Relaxed structures from a DFT study of SiH2F adsorbed on Mo(321)

They can include metastable forms and reference structures, such as a clean host or a free molecule. Learned potentials proposed many of the starting structures, and made any amorphous part.

A slab (FH2Mo66Si), relaxed in rev-vdW-DF2 with the first 30 atoms held:
70
Lattice="9.9571 0 0 -1.9914 11.1768 0 0 0 22.5" pbc="T T F"
Mo 0 0 6
Mo 7.966 1.863 6
Mo 5.974 3.726 6
Mo 3.983 5.588 6
Mo 1.991 7.451 6
Mo 0 9.314 6
Mo 2.987 0.532 6.841
Mo 0.996 2.395 6.841
Mo 8.961 4.258 6.841
Mo 6.97 6.121 6.841
Mo 4.978 7.983 6.841
Mo 2.987 9.846 6.841
Mo 5.974 1.065 7.683
Mo 3.983 2.927 7.683
Mo 1.991 4.79 7.683
Mo 0 6.653 7.683
Mo 7.966 8.516 7.683
Mo 5.974 10.379 7.683
Mo 8.961 1.597 8.525
Mo 6.97 3.46 8.525
Mo 4.978 5.322 8.525
Mo 2.987 7.185 8.525
Mo 0.996 9.048 8.525
Mo -0.996 10.911 8.525
Mo 3.983 0.266 9.366
Mo 1.991 2.129 9.366
Mo 0 3.992 9.366
Mo 7.966 5.854 9.366
Mo 5.974 7.717 9.366
Mo 3.983 9.58 9.366
Mo 6.99 0.792 10.215
Mo 5 2.651 10.218
Mo 3.006 4.517 10.218
Mo 1.017 6.377 10.216
Mo -0.981 8.242 10.2
Mo 6.99 10.102 10.22
Mo 2.026 8.752 11.043
Mo 0.04 1.308 11.071
Mo 8.008 3.171 11.071
Mo 6.011 5.032 11.069
Mo 4.025 6.903 11.077
Mo 0.046 10.622 11.075
Mo 3.024 1.843 11.908
Mo 1.03 3.692 11.916
Mo -0.966 5.57 11.878
Mo 7.002 7.432 11.911
Mo 5.021 9.299 11.903
Mo 3.021 11.137 11.923
Mo 2.028 6.081 12.745
Mo -0.003 7.982 12.729
Mo 7.98 0.533 12.774
Mo 5.997 2.383 12.769
Mo 4.018 4.241 12.782
Mo 7.975 9.845 12.763
Mo 0.962 1.079 13.486
Mo 8.929 2.947 13.491
Mo 6.985 4.815 13.484
Mo 4.982 6.655 13.486
Mo 0.958 10.416 13.503
Mo 2.955 8.483 13.571
Mo 3.957 1.579 14.229
Mo 1.973 3.425 14.248
Mo 7.942 7.194 14.234
Mo 5.962 9.037 14.221
Mo 3.966 10.91 14.229
Mo 0.08 5.324 14.279
Si 0.972 7.661 15.033
H 2.627 7.886 15.301
H 0.966 6.121 15.726
F 0.54 8.398 16.427

A slab (FH2Mo66Si), relaxed in rev-vdW-DF2 with the first 30 atoms held:
70
Lattice="9.9571 0 0 -1.9914 11.1768 0 0 0 22.5" pbc="T T F"
Mo 0 0 6
Mo 7.966 1.863 6
Mo 5.974 3.726 6
Mo 3.983 5.588 6
Mo 1.991 7.451 6
Mo 0 9.314 6
Mo 2.987 0.532 6.841
Mo 0.996 2.395 6.841
Mo 8.961 4.258 6.841
Mo 6.97 6.121 6.841
Mo 4.978 7.983 6.841
Mo 2.987 9.846 6.841
Mo 5.974 1.065 7.683
Mo 3.983 2.927 7.683
Mo 1.991 4.79 7.683
Mo 0 6.653 7.683
Mo 7.966 8.516 7.683
Mo 5.974 10.379 7.683
Mo 8.961 1.597 8.525
Mo 6.97 3.46 8.525
Mo 4.978 5.322 8.525
Mo 2.987 7.185 8.525
Mo 0.996 9.048 8.525
Mo -0.996 10.911 8.525
Mo 3.983 0.266 9.366
Mo 1.991 2.129 9.366
Mo 0 3.992 9.366
Mo 7.966 5.854 9.366
Mo 5.974 7.717 9.366
Mo 3.983 9.58 9.366
Mo 6.991 0.789 10.219
Mo 4.998 2.657 10.215
Mo 3.01 4.514 10.218
Mo 1.016 6.376 10.21
Mo -0.98 8.235 10.204
Mo 6.992 10.106 10.222
Mo 0.041 1.31 11.071
Mo 8.004 3.171 11.074
Mo 6.016 5.035 11.077
Mo 4.021 6.893 11.065
Mo 2.034 8.769 11.076
Mo 0.04 10.614 11.054
Mo 3.024 1.83 11.917
Mo 1.037 3.701 11.906
Mo -0.963 5.556 11.916
Mo 6.999 7.428 11.891
Mo 5.001 9.294 11.907
Mo 3.035 11.167 11.91
Mo 0.03 7.961 12.73
Mo 7.957 9.839 12.711
Mo 7.98 0.523 12.777
Mo 6 2.398 12.773
Mo 4.011 4.245 12.774
Mo 2.024 6.096 12.774
Mo 0.953 1.098 13.481
Mo 8.941 2.947 13.49
Mo 6.932 4.816 13.505
Mo 4.978 6.665 13.495
Mo 2.991 8.524 13.489
Mo 0.945 10.37 13.574
Mo 3.963 1.605 14.226
Mo 1.969 3.447 14.236
Mo -0.002 5.28 14.236
Mo 5.938 9.041 14.221
Mo 3.971 10.902 14.231
Mo 8.012 7.208 14.282
Si 0.066 8.562 15.166
H 0.135 10.246 15.283
H 8.419 8.49 15.663
F 0.818 8.151 16.542

A slab (FH2Mo66Si), relaxed in rev-vdW-DF2 with the first 30 atoms held:
70
Lattice="9.9571 0 0 -1.9914 11.1768 0 0 0 22.5" pbc="T T F"
Mo 0 0 6
Mo 7.966 1.863 6
Mo 5.974 3.726 6
Mo 3.983 5.588 6
Mo 1.991 7.451 6
Mo 0 9.314 6
Mo 2.987 0.532 6.841
Mo 0.996 2.395 6.841
Mo 8.961 4.258 6.841
Mo 6.97 6.121 6.841
Mo 4.978 7.983 6.841
Mo 2.987 9.846 6.841
Mo 5.974 1.065 7.683
Mo 3.983 2.927 7.683
Mo 1.991 4.79 7.683
Mo 0 6.653 7.683
Mo 7.966 8.516 7.683
Mo 5.974 10.379 7.683
Mo 8.961 1.597 8.525
Mo 6.97 3.46 8.525
Mo 4.978 5.322 8.525
Mo 2.987 7.185 8.525
Mo 0.996 9.048 8.525
Mo -0.996 10.911 8.525
Mo 3.983 0.266 9.366
Mo 1.991 2.129 9.366
Mo 0 3.992 9.366
Mo 7.966 5.854 9.366
Mo 5.974 7.717 9.366
Mo 3.983 9.58 9.366
Mo 6.993 0.789 10.218
Mo 4.999 2.651 10.21
Mo 3.003 4.509 10.204
Mo 1.018 6.38 10.222
Mo -0.975 8.241 10.219
Mo 6.989 10.108 10.215
Mo 0.042 1.31 11.077
Mo 8.003 3.167 11.064
Mo 6.017 5.043 11.076
Mo 4.024 6.888 11.054
Mo 2.033 8.761 11.071
Mo 0.038 10.622 11.074
Mo 3.02 1.83 11.916
Mo 1.024 3.703 11.891
Mo -0.973 5.568 11.907
Mo 7.018 7.442 11.91
Mo 5.015 9.282 11.917
Mo 3.029 11.152 11.905
Mo 4.013 4.235 12.73
Mo 1.983 6.113 12.712
Mo 7.994 0.52 12.774
Mo 6.007 2.37 12.774
Mo 0.014 7.974 12.777
Mo 7.992 9.848 12.773
Mo 0.958 1.091 13.505
Mo 8.961 2.939 13.495
Mo 6.975 4.798 13.488
Mo 2.944 8.55 13.481
Mo 0.975 10.398 13.49
Mo 4.929 6.646 13.573
Mo 3.98 1.553 14.236
Mo -0.036 5.315 14.222
Mo 7.953 7.176 14.231
Mo 5.954 9.056 14.226
Mo 3.96 10.898 14.236
Mo 2.036 3.482 14.281
Si 4.048 4.838 15.166
H 4.122 6.518 15.287
H 2.447 4.764 15.664
F 4.803 4.426 16.54

A slab (FH2Mo66Si), relaxed in rev-vdW-DF2 with the first 30 atoms held:
70
Lattice="9.9571 0 0 -1.9914 11.1768 0 0 0 22.5" pbc="T T F"
Mo 0 0 6
Mo 7.966 1.863 6
Mo 5.974 3.726 6
Mo 3.983 5.588 6
Mo 1.991 7.451 6
Mo 0 9.314 6
Mo 2.987 0.532 6.841
Mo 0.996 2.395 6.841
Mo 8.961 4.258 6.841
Mo 6.97 6.121 6.841
Mo 4.978 7.983 6.841
Mo 2.987 9.846 6.841
Mo 5.974 1.065 7.683
Mo 3.983 2.927 7.683
Mo 1.991 4.79 7.683
Mo 0 6.653 7.683
Mo 7.966 8.516 7.683
Mo 5.974 10.379 7.683
Mo 8.961 1.597 8.525
Mo 6.97 3.46 8.525
Mo 4.978 5.322 8.525
Mo 2.987 7.185 8.525
Mo 0.996 9.048 8.525
Mo -0.996 10.911 8.525
Mo 3.983 0.266 9.366
Mo 1.991 2.129 9.366
Mo 0 3.992 9.366
Mo 7.966 5.854 9.366
Mo 5.974 7.717 9.366
Mo 3.983 9.58 9.366
Mo 6.991 0.792 10.217
Mo 4.998 2.658 10.216
Mo 3.005 4.52 10.224
Mo 1.013 6.373 10.214
Mo -0.978 8.24 10.198
Mo 6.993 10.107 10.218
Mo 0.042 1.308 11.063
Mo 8.008 3.17 11.072
Mo 6.013 5.032 11.073
Mo 4.019 6.889 11.066
Mo 2.04 8.748 11.071
Mo 0.042 10.622 11.065
Mo 3.021 1.837 11.902
Mo 1.031 3.702 11.919
Mo -0.977 5.57 11.902
Mo 6.987 7.444 11.861
Mo 5.011 9.295 11.905
Mo 3.023 11.156 11.908
Mo 0.004 7.979 12.729
Mo 7.978 0.528 12.772
Mo 5.992 2.381 12.765
Mo 4.013 4.235 12.779
Mo 2.025 6.089 12.801
Mo 7.961 9.831 12.752
Mo 0.963 1.078 13.476
Mo 8.937 2.926 13.49
Mo 6.979 4.827 13.489
Mo 4.983 6.671 13.483
Mo 2.968 8.512 13.49
Mo 0.957 10.39 13.489
Mo 3.953 1.566 14.217
Mo 5.95 9.034 14.242
Mo 3.971 10.877 14.221
Mo 1.98 3.412 14.257
Mo 0.06 5.259 14.284
Mo 7.92 7.217 14.291
Si 0.418 7.664 15.16
H 0.559 6.137 15.848
H -1.151 7.93 15.793
F 1.169 8.369 16.418
